Relaxed point defects in MgSiP2 (I-42d)

Each is one defect in a periodic cell, named by the atoms that it adds and removes. Nearby atoms may have rearranged, and its site needn't be the most stable one. Unless it was free, the lattice is the bulk crystal's, which may come from another functional.

Si in place of one P atom (Mg12P23Si13, charge +1), relaxed in r2SCAN:
48
Lattice="-8.584 2.8613 -5.095 -2.8613 8.584 5.095 2.8613 8.584 -5.095" pbc="T T T"
Mg -5.72 8.553 -7.588
Mg -5.805 14.386 -7.515
Si -2.909 11.437 -7.27
P -7.093 12.586 -6.358
P -7.143 6.868 -6.297
P -4.303 10.142 -6.16
Si -5.605 5.68 -5.128
Mg -8.562 8.586 -5.062
Si -5.719 11.426 -5.008
Si 0.031 11.393 -5.046
Mg -2.818 8.491 -4.949
Si -6.516 3.707 -4.164
P -6.912 15.782 -3.857
P 1.208 7.111 -3.791
P -6.925 10.015 -3.761
P -1.146 9.982 -3.766
P -4.491 12.894 -3.836
P -4.535 7.09 -3.725
Mg -2.853 11.439 -2.552
Si -5.654 14.38 -2.631
Mg -2.833 5.701 -2.473
Si 0.039 8.55 -2.529
Si -5.712 8.59 -2.532
Mg -8.579 11.499 -2.538
P -1.472 1.694 -1.359
P -10.081 9.776 -1.409
P -7.05 13.191 -1.379
P -1.442 13.13 -1.294
P -4.256 15.589 -1.34
P -7.147 7.449 -1.23
P -1.401 7.405 -1.244
P -4.291 9.779 -1.246
P -4.24 4.04 -1.146
Si -8.706 8.64 -0.087
Mg -5.667 11.543 -0.052
Mg -0.144 17.079 -0.127
Mg -5.708 5.754 0.01
Si -2.831 8.606 0
Mg 0.018 11.453 -0.042
Si -2.854 14.348 -0.036
P -7.759 10.428 1.041
P -4.051 7.187 1.239
P -1.664 4.283 1.268
P -1.65 10.049 1.263
P -4.033 12.924 1.27
Mg -5.774 8.701 2.387
Si -2.908 5.698 2.48
Si -2.835 11.474 2.531

Si in place of one P atom (Mg12P23Si13, charge +3), loosely relaxed in r2SCAN:
48
Lattice="-8.584 2.8613 -5.095 -2.8613 8.584 5.095 2.8613 8.584 -5.095" pbc="T T T"
Mg -5.69 8.472 -7.557
Mg -6.05 14.614 -7.369
Si -2.95 11.296 -7.341
P -7.101 12.59 -6.394
P -7.168 6.806 -6.326
P -4.329 10.08 -6.157
Si -5.622 5.587 -5.272
Si -5.705 11.44 -5.053
Si -0.04 11.471 -5.052
Mg -8.546 14.295 -5.097
Mg 2.453 8.489 -4.973
Mg -2.886 8.445 -4.858
Si -6.089 3.316 -4.474
P -6.935 9.995 -3.87
P -4.456 12.902 -3.875
P -6.856 15.806 -3.888
P -4.648 6.949 -3.761
P -1.148 9.997 -3.795
P 1.103 6.993 -3.634
Si -0.38 14.287 -2.779
Mg -8.524 11.532 -2.699
Si -5.599 14.394 -2.669
Si -5.752 8.561 -2.636
Mg -2.823 11.458 -2.589
Mg -2.876 5.645 -2.535
Si -0.024 8.563 -2.503
Mg -2.862 17.299 -2.387
P -7.019 13.172 -1.497
P -4.296 9.753 -1.404
P -1.487 7.39 -1.294
P -7.206 7.538 -1.278
P -4.292 15.562 -1.254
P -1.389 1.766 -1.177
P -4.345 4.042 -1.22
P -1.421 13.188 -1.218
P -9.809 10.312 -0.871
Mg -5.631 11.498 -0.192
Mg 0.009 5.737 -0.088
Mg -5.772 5.802 -0.079
Si -2.886 8.628 -0.082
Si -2.939 14.313 0.031
Si -8.525 8.732 0.086
P -1.765 4.444 1.244
P -4.188 7.34 1.25
P -1.697 10.026 1.204
P -7.339 10.21 1.329
P -4.091 12.83 1.258
Si -2.847 11.432 2.509

Si in place of one P atom (Mg12P23Si13, charge +2, atomic moments summing to 0.4 μB), relaxed in r2SCAN:
48
Lattice="-8.584 2.8613 -5.095 -2.8613 8.584 5.095 2.8613 8.584 -5.095" pbc="T T T"
Mg -5.713 8.553 -7.598
Mg -5.887 14.455 -7.429
Si -2.899 11.379 -7.228
P -7.191 6.869 -6.36
P -7.101 12.576 -6.344
P -4.313 10.107 -6.132
Si -5.649 5.704 -5.247
Si -5.722 11.422 -5.001
Si 0.026 11.424 -5.016
Mg -2.855 14.329 -5.043
Mg -2.82 8.47 -4.895
Si -6.368 3.626 -4.185
P -6.906 15.782 -3.86
P -4.614 7.019 -3.753
P 1.196 7.108 -3.766
P -6.942 9.988 -3.8
P -1.142 9.995 -3.756
P -4.496 12.876 -3.809
Si -5.742 8.572 -2.562
Mg -8.59 11.49 -2.625
Si -5.648 14.387 -2.628
Mg -2.856 5.67 -2.512
Si 0.023 8.554 -2.517
Mg -2.831 11.448 -2.53
P -10.03 9.812 -1.368
P -7.083 13.171 -1.434
P -1.459 1.722 -1.316
P -1.445 7.392 -1.283
P -4.3 9.755 -1.304
P -1.425 13.154 -1.279
P -4.268 15.584 -1.311
P -7.142 7.446 -1.213
P -4.255 4.048 -1.137
Si -8.667 8.636 -0.057
Mg -5.661 11.528 -0.128
Mg -0.193 17.065 -0.129
Mg -0.005 5.731 -0.019
Si -2.865 8.592 -0.029
Mg 0.006 11.455 -0.029
Si -2.854 14.345 -0.028
P -7.681 10.388 1.09
P -1.68 10.038 1.22
P -4.06 12.909 1.231
P -1.67 4.331 1.282
P -4.075 7.214 1.263
Si -2.91 5.753 2.511
Mg -5.774 8.709 2.453
Si -2.868 11.457 2.481

Si in place of one P atom (Mg32P63Si33, charge -1), relaxed in r2SCAN:
128
Lattice="0 -11.4453 -10.1899 -11.4453 0 -10.1899 11.4453 0 -10.1899" pbc="T T T"
P -1.456 -10.283 -26.716
P -4.525 -10.009 -24.22
P 1.185 -10.011 -24.211
P -1.177 -7.148 -24.211
Mg -8.595 -11.415 -22.86
Mg -2.865 -11.439 -22.929
Mg 2.864 -11.443 -22.945
Si -5.696 -8.579 -22.94
Si 0.006 -8.58 -22.935
Si 0.005 -2.87 -22.925
P -1.427 -9.763 -21.659
P 4.288 -9.767 -21.658
P -7.129 -9.723 -21.663
P -4.27 -7.39 -21.662
P 1.433 -7.395 -21.655
P -1.433 -4.048 -21.65
Mg -5.749 -11.438 -20.38
Mg 0.004 -11.443 -20.392
Mg 5.723 -11.442 -20.385
Si -2.859 -8.584 -20.378
Si 2.862 -8.582 -20.381
Mg 0 -5.721 -20.374
Si -2.863 -2.865 -20.37
Si 2.866 -2.862 -20.374
Si -9.821 -10.016 -19.117
P -4.049 -10.013 -19.108
P 1.677 -10.015 -19.11
P 7.396 -10.015 -19.109
P -1.674 -7.155 -19.102
P -7.381 -7.113 -19.121
P 4.046 -7.149 -19.108
P -4.048 -4.298 -19.106
P 1.676 -4.296 -19.103
P -1.688 -1.434 -19.104
Si -2.858 -11.439 -17.834
Mg -5.75 -8.586 -17.836
Mg 0.005 -8.583 -17.827
Mg 5.723 -8.582 -17.835
Mg 11.41 -8.586 -17.811
Si -2.863 -5.725 -17.83
Si 2.862 -5.721 -17.828
Mg 0.012 -2.841 -17.827
Si 2.85 -0.006 -17.836
P -7.13 -10.3 -16.554
P -1.424 -10.26 -16.556
P 4.291 -10.257 -16.56
P -10.024 -6.89 -16.57
P -4.299 -6.907 -16.561
P 1.431 -6.904 -16.554
P 7.156 -6.901 -16.571
P -1.43 -4.533 -16.567
P 4.297 -4.537 -16.556
P -4.309 -1.19 -16.559
P -7.157 -4.528 -16.544
P 1.446 -1.21 -16.52
Mg -8.593 -8.609 -15.35
Si -5.698 -11.442 -15.274
Si 5.717 -11.444 -15.279
Mg -2.865 -8.583 -15.287
Mg 2.864 -8.581 -15.274
Mg 8.587 -8.575 -15.29
Si -5.726 -5.723 -15.282
Si -0.004 -5.715 -15.286
Si 5.733 -5.719 -15.29
Mg -2.864 -2.859 -15.287
Mg 2.872 -2.865 -15.263
Mg -8.584 -2.848 -15.267
Si 0.003 -0.016 -15.28
P -4.525 -10.011 -13.997
P 1.188 -10.012 -14.006
P -6.919 -7.171 -14.036
P 4.557 -7.152 -14.023
P -1.194 -7.146 -14.025
P -10.263 -4.29 -14.014
P -4.541 -4.287 -14.013
P 1.178 -4.287 -14.012
P 6.917 -4.288 -14.016
P -6.921 -1.409 -13.989
P -1.193 -1.434 -14.001
P 4.557 -1.429 -14.005
Mg -8.583 -5.729 -12.757
Mg 2.872 -5.713 -12.766
Si -5.727 -8.58 -12.743
Si 0.002 -8.565 -12.744
Mg -2.865 -5.72 -12.737
Mg 8.596 -5.718 -12.745
Si -5.727 -2.855 -12.74
Si -0.004 -2.863 -12.735
Si 5.733 -2.86 -12.736
P -1.458 -9.743 -11.501
P -4.306 -7.39 -11.464
P 1.449 -7.37 -11.51
P -7.163 -4.046 -11.48
P -1.433 -4.046 -11.459
P 4.295 -4.041 -11.473
P -10.027 -1.692 -11.459
P -4.296 -1.672 -11.466
P 1.435 -1.674 -11.474
P 7.159 -1.677 -11.46
Si -2.868 -8.577 -10.196
Si 2.854 -8.568 -10.189
Mg -5.733 -5.71 -10.196
Mg 0.016 -5.736 -10.201
Mg 5.732 -5.716 -10.202
Si -2.863 -2.854 -10.192
Si 2.864 -2.858 -10.196
Mg 11.405 0.001 -10.22
P -1.681 -7.144 -8.925
P -4.05 -4.286 -8.925
P 1.679 -4.285 -8.924
P -7.383 -1.46 -8.903
P -1.674 -1.42 -8.925
P 4.048 -1.427 -8.92
Si -2.862 -5.717 -7.659
Mg 0 -2.858 -7.654
Si 2.869 -5.713 -7.647
Mg -5.713 -2.862 -7.638
Mg 5.716 -2.868 -7.643
Si 2.862 0.001 -7.643
Si 8.575 -0.004 -7.637
P -1.427 -4.536 -6.383
P -4.275 -1.186 -6.365
P 1.429 -1.184 -6.372
Si 0.008 -5.713 -5.103
Mg -2.849 -2.864 -5.101
Si 0.005 0.001 -5.087
P -1.18 -1.436 -3.821
Mg -2.857 -0.003 -2.551

Si in place of one P atom (Mg32P63Si33, atomic moments summing to 0.4 μB), relaxed in r2SCAN:
128
Lattice="0 -11.4453 -10.1899 -11.4453 0 -10.1899 11.4453 0 -10.1899" pbc="T T T"
P -1.451 -10.287 -26.725
Mg 2.863 -8.602 -25.487
P -4.529 -10.018 -24.223
P 1.181 -10.018 -24.205
P -1.18 -7.155 -24.209
Mg -2.862 -11.442 -22.932
Si 0 -8.587 -22.929
Si 5.712 -8.583 -22.927
P -7.125 -9.751 -21.687
P -1.43 -9.771 -21.655
P 4.286 -9.773 -21.656
P -4.279 -7.399 -21.67
P 1.43 -7.4 -21.659
P -1.429 -4.045 -21.649
Mg -5.73 -11.439 -20.387
Si -2.861 -8.584 -20.383
Si 2.859 -8.583 -20.382
Mg 0.002 -5.724 -20.376
Si -2.869 -2.871 -20.374
Si -9.739 -10.006 -19.1
P -4.051 -10.013 -19.111
P 1.676 -10.015 -19.11
P 7.398 -10.013 -19.106
P -1.679 -7.153 -19.108
P -7.376 -7.127 -19.122
P 4.041 -7.148 -19.108
P -4.051 -4.302 -19.105
P 1.678 -4.289 -19.106
P -1.703 -1.454 -19.076
Si -2.864 -11.441 -17.835
Mg -5.735 -8.589 -17.835
Mg 0.002 -8.58 -17.834
Mg 5.718 -8.58 -17.834
Mg 11.312 -8.577 -17.835
Si -2.866 -5.729 -17.829
Si 2.862 -5.718 -17.829
Mg 0.012 -2.86 -17.817
Si 2.902 -0.05 -17.788
P -1.431 -10.257 -16.565
P 4.287 -10.258 -16.564
P -10.022 -6.938 -16.59
P -4.3 -6.915 -16.56
P 1.43 -6.903 -16.558
P 7.158 -6.903 -16.569
P -7.169 -4.546 -16.552
P -1.435 -4.536 -16.566
P 4.296 -4.532 -16.558
P -4.315 -1.198 -16.56
P -7.128 -10.279 -16.539
P 1.448 -1.22 -16.52
Si -0.003 -11.442 -15.289
Mg -2.862 -8.584 -15.286
Mg 2.862 -8.578 -15.283
Mg 8.583 -8.579 -15.285
Si -5.73 -5.729 -15.287
Si -0.006 -5.718 -15.289
Si 5.731 -5.718 -15.294
Mg -2.865 -2.862 -15.285
Mg 2.873 -2.874 -15.254
Si 0.008 -0.018 -15.28
Si 5.743 -0.001 -15.265
P -4.531 -10.006 -14
P 1.18 -10.01 -14.018
P -6.918 -7.159 -14.019
P -1.19 -7.148 -14.021
P 4.554 -7.148 -14.027
P -10.267 -4.288 -14.016
P -4.549 -4.291 -14.016
P 1.173 -4.29 -14.016
P 6.915 -4.287 -14.017
P -6.916 -1.423 -14.006
P -1.189 -1.433 -14.007
P 4.554 -1.431 -14
Si 5.745 -8.582 -12.766
Mg 2.871 -5.706 -12.772
Mg 2.859 -11.427 -12.732
Si 0.008 -8.565 -12.75
Mg -8.59 -5.724 -12.745
Mg -2.868 -5.721 -12.74
Mg 8.594 -5.719 -12.744
Si -5.729 -2.858 -12.74
Si -0.006 -2.865 -12.739
Si 5.732 -2.864 -12.733
Mg 2.86 -0.005 -12.743
P -1.454 -9.742 -11.497
P -4.313 -7.389 -11.467
P 1.45 -7.367 -11.511
P -7.17 -4.04 -11.477
P -1.433 -4.05 -11.464
P 4.295 -4.048 -11.47
P -4.295 -1.673 -11.472
P 1.431 -1.683 -11.469
P 7.159 -1.678 -11.461
P -10.022 -1.645 -11.435
Si -2.88 -8.575 -10.203
Si 2.903 -8.541 -10.246
Mg -5.738 -5.708 -10.192
Mg 0.017 -5.725 -10.21
Mg 5.738 -5.718 -10.208
Si -8.581 -2.854 -10.18
Si -2.864 -2.858 -10.198
Si 2.862 -2.864 -10.193
Mg 0.002 -0.002 -10.195
Mg 5.721 0 -10.191
Mg 11.313 -0.001 -10.188
P -1.7 -7.125 -8.953
P -4.051 -4.283 -8.924
P 1.678 -4.292 -8.919
P -7.369 -1.455 -8.913
P -1.683 -1.426 -8.924
P 4.043 -1.431 -8.919
Si -2.87 -5.712 -7.655
Si 2.862 -5.73 -7.657
Mg -0.002 -2.857 -7.653
Mg -5.708 -2.865 -7.633
Mg 5.707 -2.876 -7.645
Si 2.857 -0.001 -7.644
Si 8.563 -0.008 -7.63
P -1.427 -4.54 -6.383
P -4.283 -1.185 -6.364
P 1.426 -1.185 -6.371
Si 0.002 -5.732 -5.11
Mg -2.85 -2.861 -5.099
Mg 2.859 -2.856 -5.093
Si 5.713 0 -5.098
P -1.182 -1.427 -3.819
Mg -2.866 -0.001 -2.555
Si 0 -2.849 -2.536
